Relaxed structures: Fe(110) on ZrO2(001) (tetragonal zirconia structure)

The metal film is strained to fit the substrate, and the learned potential PET-MAD placed it. DFT then relaxed the substrate's upper half and the film's two nearest planes, with the rest of the film rigid.

The substrate's slab alone (32 O and 16 Zr atoms), relaxed in r2SCAN+rVV10:
48
Lattice="7.187 0 0 0 7.187 0 0 0 27.9685" pbc="T T F"
O 1.761 3.592 5.5
O 5.355 3.592 5.5
O 1.761 7.185 5.5
O 5.355 7.185 5.5
Zr 3.556 3.592 6.444
Zr 7.15 3.592 6.444
Zr 3.556 7.185 6.444
Zr 7.15 7.185 6.444
O 3.563 1.795 7.387
O 7.156 1.795 7.387
O 3.563 5.389 7.387
O 7.156 5.389 7.387
O 1.775 3.592 8.101
O 5.369 3.592 8.101
O 1.775 7.186 8.101
O 5.369 7.186 8.101
Zr 1.798 1.796 9.085
Zr 5.391 1.796 9.085
Zr 1.798 5.389 9.085
Zr 5.391 5.389 9.085
O 0 1.797 10.118
O 3.594 1.797 10.118
O 0 5.39 10.118
O 3.594 5.39 10.118
O 1.794 0.001 10.739
O 5.388 0 10.737
O 1.794 3.593 10.739
O 5.386 3.594 10.74
Zr 0.002 0.001 11.734
Zr 3.597 0.001 11.731
Zr 0.003 3.593 11.732
Zr 3.595 3.593 11.735
O 3.469 1.796 12.692
O 7.06 1.798 12.69
O 0.01 5.39 12.693
O 3.603 5.392 12.691
O 1.72 0 13.474
O 5.322 0 13.469
O 1.728 3.592 13.47
O 5.316 3.595 13.474
Zr 1.969 1.795 14.399
Zr 5.563 1.797 14.396
Zr 1.501 5.388 14.403
Zr 5.097 5.392 14.402
O 0.143 1.8 15.331
O 3.736 1.791 15.332
O 3.324 5.394 15.335
O 6.918 5.387 15.337

The substrate's slab alone (32 O and 16 Zr atoms), relaxed in r2SCAN+rVV10:
48
Lattice="7.187 0 0 0 7.187 0 0 0 27.9685" pbc="T T F"
O 1.761 3.592 5.5
O 5.355 3.592 5.5
O 1.761 7.185 5.5
O 5.355 7.185 5.5
Zr 3.556 3.592 6.444
Zr 7.15 3.592 6.444
Zr 3.556 7.185 6.444
Zr 7.15 7.185 6.444
O 3.563 1.795 7.387
O 7.156 1.795 7.387
O 3.563 5.389 7.387
O 7.156 5.389 7.387
O 1.775 3.592 8.101
O 5.369 3.592 8.101
O 1.775 7.186 8.101
O 5.369 7.186 8.101
Zr 1.798 1.796 9.085
Zr 5.391 1.796 9.085
Zr 1.798 5.389 9.085
Zr 5.391 5.389 9.085
O 0 1.797 10.118
O 3.594 1.797 10.118
O 0 5.39 10.118
O 3.594 5.39 10.118
O 1.796 0 10.73
O 5.389 0 10.73
O 1.796 3.593 10.73
O 5.389 3.593 10.73
Zr 3.592 3.588 11.728
Zr 7.186 3.588 11.728
Zr 3.592 7.181 11.728
Zr 7.186 7.181 11.728
O 3.588 1.791 12.699
O 7.182 1.791 12.699
O 3.588 5.385 12.699
O 7.182 5.385 12.699
O 1.786 3.587 13.439
O 5.379 3.587 13.439
O 1.786 7.181 13.439
O 5.379 7.181 13.439
Zr 1.777 1.791 14.374
Zr 5.37 1.791 14.374
Zr 1.777 5.384 14.374
Zr 5.37 5.384 14.374
O 3.576 1.79 15.314
O 7.169 1.79 15.314
O 3.576 5.384 15.314
O 7.169 5.384 15.314

The strained film alone (36 Fe atoms), relaxed in r2SCAN+rVV10:
36
Lattice="7.187 0 0 0 7.187 0 0 0 27.9685" pbc="T T F"
Fe 4.641 0.156 17.551
Fe 7.037 0.955 17.551
Fe 2.246 1.753 17.551
Fe 4.641 2.552 17.551
Fe 7.037 3.351 17.551
Fe 2.246 4.149 17.551
Fe 4.641 4.948 17.551
Fe 7.037 5.746 17.551
Fe 2.246 6.545 17.551
Fe 1.048 0.158 19.539
Fe 3.443 0.957 19.539
Fe 5.839 1.755 19.539
Fe 1.048 2.554 19.539
Fe 3.443 3.352 19.539
Fe 5.839 4.151 19.539
Fe 1.048 4.95 19.539
Fe 3.443 5.748 19.539
Fe 5.839 6.547 19.539
Fe 4.647 0.172 21.56
Fe 7.043 0.97 21.56
Fe 2.252 1.769 21.56
Fe 4.647 2.567 21.56
Fe 7.043 3.366 21.56
Fe 2.252 4.164 21.56
Fe 4.647 4.963 21.56
Fe 7.043 5.761 21.56
Fe 2.252 6.56 21.56
Fe 1.054 0.172 23.579
Fe 3.449 0.97 23.579
Fe 5.845 1.769 23.579
Fe 1.054 2.567 23.579
Fe 3.449 3.366 23.579
Fe 5.845 4.164 23.579
Fe 1.054 4.963 23.579
Fe 3.449 5.761 23.579
Fe 5.845 6.56 23.579
